Relaxed point defects in Ag2Si2O5 (Pc)

Each is one defect in a periodic cell, named by the atoms that it adds and removes. Nearby atoms may have rearranged, and its site needn't be the most stable one. Unless it was free, the lattice is the bulk crystal's, which may come from another functional.

One Ag vacancy (Ag15O40Si16, net moment 1 μB), relaxed in r2SCAN:
71
Lattice="-7.0626 -6.3891 -4.7353 7.0626 -6.3891 4.7353 -23.8302 0 -4.7306" pbc="T T T"
Si -27.75 -5.559 -8.206
Ag -23.161 -7.297 -7.079
O -19.98 -5.95 -6.75
O -25.347 -10.126 -5.906
Si -20.102 -7.319 -5.864
O -25.493 -3.618 -5.934
O -18.59 -7.889 -5.715
Si -17.362 -8.719 -5.093
O -15.98 -7.871 -5.121
Ag -23.822 -5.517 -4.81
Ag -14.313 -9.181 -4.681
Ag -15.443 -5.77 -4.726
O -20.672 -6.891 -4.391
O -12.211 -6.772 -4.363
O -21.818 -4.477 -4.263
Ag -22.712 -2.388 -4.235
O -21.785 -10.98 -4.123
O -13.677 -4.555 -4.121
Ag -22.566 -8.905 -3.933
O -17.693 -9.125 -3.553
O -9.417 -9.054 -3.587
O -17.857 -2.754 -3.579
Si -20.824 -5.5 -3.537
Si -12.464 -5.412 -3.504
O -11.115 -4.528 -3.483
O -19.225 -11.257 -3.412
O -19.345 -4.904 -3.307
O -16.723 -5.03 -2.844
Si -18.005 -10.485 -2.701
Si -9.651 -10.435 -2.747
O -8.679 -5.389 -2.662
Si -9.721 -4.192 -2.727
Si -18.049 -4.142 -2.739
O -16.688 -11.417 -2.613
Ag -7.598 -7.332 -2.213
Ag -15.993 -6.991 -2.145
Ag -14.908 -10.21 -2.028
O -4.346 -6.013 -1.977
O -12.835 -5.876 -1.979
O -14.142 -8.188 -1.864
Ag -6.541 -10.39 -1.835
O -5.616 -8.333 -1.758
O -14.064 -1.958 -1.795
Ag -14.956 -4.064 -1.729
O -5.905 -1.882 -1.649
O -9.914 -10.029 -1.185
Si -13.011 -7.286 -1.165
O -10.075 -3.714 -1.193
O -11.577 -8.018 -1.11
Si -4.533 -7.357 -1.087
O -3.273 -1.543 -1.084
Si -4.748 -0.878 -1.122
O -3.083 -8.043 -0.904
Si -1.981 -2.229 -0.386
O -0.687 -1.279 -0.35
Si -1.784 -8.773 -0.294
Si -10.324 -8.685 -0.341
O -0.484 -7.821 -0.272
O -9.067 -7.699 -0.19
Ag -8.42 -5.496 -0.107
Ag -0.011 -11.884 0.371
O -13.491 -6.916 0.353
O -5.077 -6.921 0.398
O -6.401 -4.636 0.526
Ag -7.112 -8.701 0.55
O -2.054 -9.259 1.243
Si -5.297 -5.538 1.241
O -3.88 -4.793 1.385
O -1.282 -4.977 1.921
Ag -0.629 -7.073 2.281
O 2.381 -5.94 2.648
